Relaxed structures: P63/mmc NiSb(10-11) on Fm-3m TiN(100)

3 cells of NiSb(10-11) on 8 of TiN(100), with [01-1-1] along [001]; the film is strained by +1.9% and −2.3% in the plane and +0.3% along its normal. The learned potential PET-MAD placed the film on the substrate, for up to three pairs of terminations. DFT then relaxed up to 6 Å on each side of the interface, with the rest of the substrate held and the rest of the film rigid, and the same atoms of each slab alone.

The interface (48 N, 30 Ni, 30 Sb and 48 Ti atoms), relaxed in r2SCAN+rVV10:
156
Lattice="5.9858 5.9858 0 -5.9858 5.9858 0 0 0 38.4" pbc="T T F"
N -2.991 2.993 6.582
N 0.001 2.993 6.582
N -5.984 5.985 6.582
N -2.992 5.985 6.582
N 0.001 5.985 6.582
N 2.994 5.985 6.582
N -2.992 8.978 6.582
N 0.001 8.978 6.582
Ti -1.496 4.487 6.765
Ti 1.496 4.487 6.765
Ti -4.489 7.48 6.765
Ti -1.496 7.48 6.765
Ti 1.496 7.48 6.765
Ti 4.489 7.48 6.765
Ti -1.496 10.473 6.765
Ti 1.496 10.473 6.765
N -1.497 4.488 8.745
N 1.496 4.488 8.745
N -4.49 7.481 8.745
N -1.497 7.481 8.745
N 1.496 7.481 8.745
N 4.489 7.481 8.745
N -1.497 10.473 8.745
N 1.496 10.473 8.745
Ti -0.002 2.991 8.766
Ti 2.991 2.991 8.766
Ti -2.995 5.984 8.766
Ti -0.002 5.984 8.766
Ti 2.991 5.984 8.766
Ti 5.984 5.984 8.766
Ti -0.002 8.977 8.766
Ti 2.991 8.977 8.766
Ti 1.494 1.496 10.846
Ti -1.499 4.489 10.846
Ti 1.494 4.489 10.846
Ti 4.487 4.489 10.846
Ti -1.499 7.482 10.846
Ti 1.494 7.482 10.846
Ti 4.487 7.482 10.846
Ti 1.494 10.475 10.846
N -0.001 2.992 10.875
N 2.992 2.992 10.875
N -2.993 5.984 10.875
N -0.001 5.984 10.875
N 2.992 5.984 10.875
N 5.985 5.984 10.875
N -0.001 8.977 10.875
N 2.992 8.977 10.875
N -1.493 4.489 12.943
N 4.487 4.489 12.941
N -1.496 7.482 12.945
N 4.49 7.481 12.945
N 1.494 10.474 12.939
N 1.494 1.496 12.968
Ti -2.977 2.991 12.992
Ti -0.022 2.986 13.001
N 1.493 4.489 12.978
Ti -2.978 5.985 12.992
Ti -0.021 5.991 13
Ti 3.015 5.987 13.004
Ti 5.966 5.982 12.99
N 1.494 7.481 12.968
Ti -2.971 8.976 13.004
Ti -0.019 8.981 12.99
Ti 4.476 4.488 15.05
Ti -1.497 1.496 15.057
N 2.983 2.989 15.15
Ti -4.485 4.488 15.064
Ti -1.483 4.488 15.059
Ti 1.49 4.487 15.119
N -5.982 5.984 15.122
N -2.996 5.984 15.109
N 2.983 5.987 15.15
Ti -4.491 7.479 15.095
Ti -1.498 7.481 15.057
Ti 1.494 7.484 15.095
N 0.004 8.978 15.122
N 2.99 8.978 15.109
N 0.005 2.989 15.155
N 0.005 5.988 15.155
Ti -2.966 3.015 17.149
N -4.484 4.488 17.108
Ti -2.966 5.96 17.149
Ti -0.031 2.975 17.203
N -1.507 4.488 17.18
N 1.487 4.488 17.184
Ti -0.03 6.001 17.203
Ti 3.02 5.998 17.181
Ti 5.956 5.959 17.173
N -4.49 7.467 17.219
N -1.496 7.492 17.164
N 1.496 7.494 17.218
N 4.49 7.469 17.164
Ti -2.965 8.963 17.182
Ti -0.029 9.003 17.173
N -1.481 10.474 17.171
Ni 1.505 4.485 19.04
Ni -4.485 6.761 19.032
Ni 1.501 8.191 19.032
Sb -2.206 2.494 20.13
Sb -2.206 6.47 20.13
Sb 3.782 4.482 20.154
Ni 5.424 6.447 20.418
Ni -0.562 8.504 20.419
Sb 1.101 10.469 20.371
Ni -0.599 4.482 20.465
Sb 1.006 2.557 20.633
Sb 1.006 6.41 20.633
Ni -2.7 4.482 21.779
Ni 3.318 6.5 21.786
Ni -2.668 8.45 21.786
Sb -0.423 0.49 22.996
Sb -0.469 4.482 23.038
Sb -0.423 8.473 22.996
Ni 1.183 10.467 23.126
Ni 1.211 2.516 23.209
Ni 1.211 6.448 23.209
Sb 2.881 4.482 23.382
Sb -3.141 6.47 23.383
Sb 2.845 8.479 23.383
Ni -0.884 2.486 24.615
Ni -0.884 6.477 24.615
Ni -0.885 10.467 24.615
Sb 1.386 2.487 25.807
Sb 1.386 6.478 25.807
Sb 1.386 10.468 25.807
Ni 3.025 4.482 26.031
Ni -2.961 6.477 26.031
Ni 3.025 8.472 26.031
Sb -1.321 4.481 26.254
Sb 4.665 6.477 26.254
Sb -1.321 8.472 26.254
Ni 0.956 4.482 27.421
Ni -5.03 6.478 27.421
Ni 0.956 8.473 27.421
Sb 3.212 4.482 28.674
Sb -2.774 6.477 28.674
Sb 3.212 8.473 28.674
Ni -1.109 4.484 28.855
Ni 4.876 6.479 28.855
Ni -1.109 8.474 28.855
Sb 0.513 2.488 29.029
Sb 0.513 6.479 29.029
Sb 0.513 10.469 29.029
Ni -3.178 4.481 30.264
Ni 2.808 6.476 30.264
Ni -3.178 8.471 30.264
Ni 0.643 2.483 31.477
Sb -0.89 4.479 31.495
Ni 0.643 6.473 31.477
Sb 5.096 6.474 31.495
Sb -0.89 8.469 31.495
Ni 0.643 10.464 31.477
Sb 2.245 4.481 31.924
Sb -3.74 6.476 31.924
Sb 2.245 8.471 31.924

The strained slab of P63/mmc NiSb(10-11) alone (30 Ni and 30 Sb atoms), relaxed in r2SCAN+rVV10:
60
Lattice="5.9858 5.9858 0 -5.9858 5.9858 0 0 0 25.92" pbc="T T F"
Ni 1.587 4.476 6.644
Ni -4.399 6.472 6.644
Ni 1.587 8.467 6.644
Sb -2.102 2.481 7.399
Sb 3.884 4.476 7.399
Sb -2.102 6.472 7.4
Sb 1.041 2.481 7.889
Ni -0.567 4.476 7.871
Sb 1.041 6.472 7.889
Ni 5.419 6.471 7.871
Ni -0.567 8.467 7.871
Sb 1.042 10.462 7.889
Ni -2.659 4.476 9.139
Ni 3.327 6.471 9.139
Ni -2.659 8.466 9.139
Sb -0.411 0.485 10.376
Sb -0.411 4.476 10.376
Sb -0.411 8.466 10.376
Ni 1.242 2.481 10.522
Ni 1.242 6.471 10.522
Ni 1.242 10.462 10.522
Sb 2.904 4.476 10.71
Sb -3.082 6.471 10.71
Sb 2.904 8.466 10.71
Ni -0.836 2.48 11.956
Ni -0.836 6.471 11.956
Ni -0.836 10.461 11.956
Sb 1.434 2.481 13.148
Sb 1.434 6.472 13.148
Sb 1.434 10.462 13.148
Ni 3.073 4.476 13.372
Ni -2.913 6.471 13.372
Ni 3.073 8.466 13.372
Sb -1.273 4.475 13.595
Sb 4.713 6.471 13.595
Sb -1.273 8.466 13.595
Ni 1.004 4.476 14.762
Ni -4.981 6.472 14.762
Ni 1.004 8.467 14.762
Sb 3.26 4.476 16.015
Sb -2.726 6.471 16.015
Sb 3.26 8.466 16.015
Ni -1.061 4.478 16.196
Ni 4.925 6.473 16.196
Ni -1.061 8.468 16.196
Sb 0.562 2.482 16.369
Sb 0.562 6.473 16.369
Sb 0.562 10.463 16.369
Ni -3.13 4.475 17.605
Ni 2.856 6.47 17.605
Ni -3.13 8.465 17.605
Ni 0.691 2.476 18.818
Sb -0.842 4.473 18.836
Ni 0.691 6.467 18.818
Sb 5.144 6.468 18.836
Sb -0.842 8.463 18.836
Ni 0.691 10.457 18.818
Sb 2.294 4.474 19.265
Sb -3.692 6.47 19.265
Sb 2.294 8.465 19.265

The interface (48 N, 30 Ni, 30 Sb and 48 Ti atoms), relaxed in r2SCAN+rVV10:
156
Lattice="5.9858 5.9858 0 -5.9858 5.9858 0 0 0 40.32" pbc="T T F"
N -2.991 2.993 7.235
N 0.001 2.993 7.235
N -5.984 5.985 7.235
N -2.992 5.985 7.235
N 0.001 5.985 7.235
N 2.994 5.985 7.235
N -2.992 8.978 7.235
N 0.001 8.978 7.235
Ti -1.496 4.487 7.418
Ti 1.496 4.487 7.418
Ti -4.489 7.48 7.418
Ti -1.496 7.48 7.418
Ti 1.496 7.48 7.418
Ti 4.489 7.48 7.418
Ti -1.496 10.473 7.418
Ti 1.496 10.473 7.418
Ti -0.002 2.991 9.419
Ti 2.991 2.991 9.419
N -1.497 4.488 9.399
N 1.496 4.488 9.399
Ti -2.995 5.984 9.419
Ti -0.002 5.984 9.419
Ti 2.991 5.984 9.419
Ti 5.984 5.984 9.419
N -4.49 7.481 9.399
N -1.497 7.481 9.399
N 1.496 7.481 9.399
N 4.489 7.481 9.399
Ti -0.002 8.977 9.419
Ti 2.991 8.977 9.419
N -1.497 10.473 9.399
N 1.496 10.473 9.399
Ti 1.494 1.496 11.499
N -0.001 2.992 11.528
N 2.992 2.992 11.528
Ti -1.499 4.489 11.499
Ti 1.494 4.489 11.499
Ti 4.487 4.489 11.499
N -2.993 5.984 11.528
N -0.001 5.984 11.528
N 2.992 5.984 11.528
N 5.985 5.984 11.528
Ti -1.499 7.482 11.499
Ti 1.494 7.482 11.499
Ti 4.487 7.482 11.499
N -0.001 8.977 11.528
N 2.992 8.977 11.528
Ti 1.494 10.475 11.499
N -1.493 1.496 13.603
N 1.495 1.496 13.605
N -4.49 4.489 13.605
N -1.492 4.49 13.605
N 1.496 4.489 13.608
N -1.492 7.481 13.605
N 1.496 7.481 13.608
N -1.493 10.475 13.603
Ti -2.992 2.997 13.652
Ti 0.005 2.991 13.652
Ti -5.979 5.986 13.655
Ti -2.995 5.986 13.651
Ti -0.001 5.985 13.652
Ti 2.992 5.986 13.652
Ti -2.993 8.971 13.652
Ti 0.005 8.978 13.652
Ti 1.495 1.502 15.734
Ti -1.486 4.482 15.74
Ti 1.514 4.492 15.745
Ti 4.482 4.491 15.735
Ti -1.486 7.489 15.74
Ti 1.513 7.479 15.745
Ti 4.482 7.479 15.736
Ti 1.495 10.467 15.734
N -2.987 2.996 15.778
N 0.004 2.993 15.785
N -5.984 5.985 15.776
N -2.985 5.985 15.792
N 0.005 5.985 15.8
N 2.999 5.985 15.761
N -2.987 8.974 15.777
N 0.004 8.977 15.784
N -1.488 1.499 17.841
N 1.483 1.488 17.823
Ti -2.983 3.018 17.831
Ti 0.005 2.99 17.833
N -1.475 4.486 17.818
N 1.522 4.486 17.843
Ti -5.96 5.985 17.822
Ti -2.971 5.984 17.814
Ti 2.983 5.986 17.819
N -1.475 7.484 17.819
N 1.521 7.485 17.842
Ti -2.984 8.953 17.831
Ti 0.006 8.98 17.833
N -1.489 10.471 17.841
N 1.481 10.482 17.823
Ti -0.016 5.985 17.86
Sb -2.924 3.976 20.615
Sb -2.925 8.026 20.617
Sb 3.057 6.001 20.667
Sb 0.241 4.02 20.854
Sb -5.756 6.002 20.853
Ni -1.328 6 20.9
Sb 0.24 7.981 20.855
Ni -1.302 2.036 20.958
Ni -1.301 9.968 20.96
Ni -3.534 6.002 22.118
Ni 2.453 4.017 22.177
Ni 2.453 7.985 22.176
Sb -1.273 2.015 23.423
Sb -1.28 6.001 23.408
Sb -1.273 9.987 23.424
Ni 0.347 3.993 23.549
Ni -5.623 6.001 23.548
Ni 0.348 8.01 23.549
Sb -3.963 4.008 23.779
Sb 1.996 6.001 23.8
Sb -3.964 7.994 23.78
Ni -1.715 4.012 25.026
Ni 4.27 6.001 25.011
Ni -1.715 7.989 25.025
Sb 0.545 4.006 26.193
Sb -5.441 6.002 26.193
Sb 0.545 7.997 26.193
Ni -3.802 4.006 26.417
Ni 2.184 6.001 26.417
Ni -3.802 7.996 26.417
Sb 3.824 4.005 26.64
Sb -2.162 6.001 26.64
Sb 3.824 7.996 26.64
Ni 0.108 2.01 27.833
Ni 0.108 6 27.833
Ni 0.108 9.991 27.833
Sb -3.614 4.006 29.041
Sb 2.372 6.002 29.041
Sb -3.614 7.997 29.041
Ni -1.969 2.012 29.246
Ni -1.969 6.003 29.246
Ni -1.969 9.993 29.246
Sb -0.32 4.007 29.409
Sb 5.665 6.002 29.409
Sb -0.32 7.997 29.409
Ni 1.945 4.005 30.634
Ni -4.04 6 30.634
Ni 1.945 7.995 30.634
Sb -1.753 2.009 31.862
Ni -0.14 4.004 31.928
Sb -1.753 6 31.862
Ni 5.845 5.999 31.928
Ni -0.14 7.995 31.928
Sb -1.753 9.99 31.862
Sb 1.394 2.01 32.361
Sb 1.394 6.001 32.361
Sb 1.394 9.991 32.361
Ni -2.307 4.004 33.139
Ni 3.679 5.999 33.139
Ni -2.307 7.994 33.139

The strained slab of P63/mmc NiSb(10-11) alone (30 Ni and 30 Sb atoms), relaxed in r2SCAN+rVV10:
60
Lattice="5.9858 5.9858 0 -5.9858 5.9858 0 0 0 25.92" pbc="T T F"
Sb -2.906 4.005 6.645
Sb 3.08 6.001 6.645
Sb -2.906 7.996 6.645
Sb 0.244 4.005 7.046
Sb -5.742 6.001 7.046
Sb 0.244 7.996 7.046
Ni -1.303 2.01 7.102
Ni -1.303 6 7.102
Ni -1.303 9.991 7.102
Ni 2.498 4.005 8.28
Ni -3.487 6.001 8.28
Ni 2.498 7.996 8.28
Sb -1.223 2.01 9.554
Sb -1.223 6.001 9.554
Sb -1.223 9.992 9.554
Ni 0.416 4.006 9.702
Ni -5.57 6.001 9.702
Ni 0.416 7.997 9.702
Sb -3.889 4.006 9.865
Sb 2.096 6.001 9.865
Sb -3.889 7.996 9.865
Ni -1.656 4.005 11.161
Ni 4.33 6.001 11.161
Ni -1.656 7.996 11.161
Sb 0.622 4.006 12.322
Sb -5.364 6.002 12.322
Sb 0.622 7.997 12.322
Ni -3.725 4.006 12.546
Ni 2.261 6.001 12.546
Ni -3.725 7.996 12.546
Sb 3.901 4.005 12.769
Sb -2.085 6.001 12.769
Sb 3.901 7.996 12.769
Ni 0.185 2.01 13.962
Ni 0.185 6 13.962
Ni 0.185 9.991 13.962
Sb -3.537 4.006 15.17
Sb 2.449 6.002 15.17
Sb -3.537 7.997 15.17
Ni -1.892 2.012 15.375
Ni -1.892 6.002 15.375
Ni -1.892 9.993 15.375
Sb -0.243 4.007 15.538
Sb 5.742 6.002 15.538
Sb -0.243 7.997 15.538
Ni 2.023 4.005 16.763
Ni -3.963 6 16.763
Ni 2.023 7.995 16.763
Sb -1.676 2.009 17.991
Sb -1.676 6 17.991
Sb -1.676 9.99 17.991
Ni -0.063 4.004 18.056
Ni 5.923 5.999 18.056
Ni -0.063 7.994 18.056
Sb 1.472 2.01 18.49
Sb 1.472 6.001 18.49
Sb 1.472 9.991 18.49
Ni -2.23 4.004 19.268
Ni 3.756 5.999 19.268
Ni -2.23 7.994 19.268
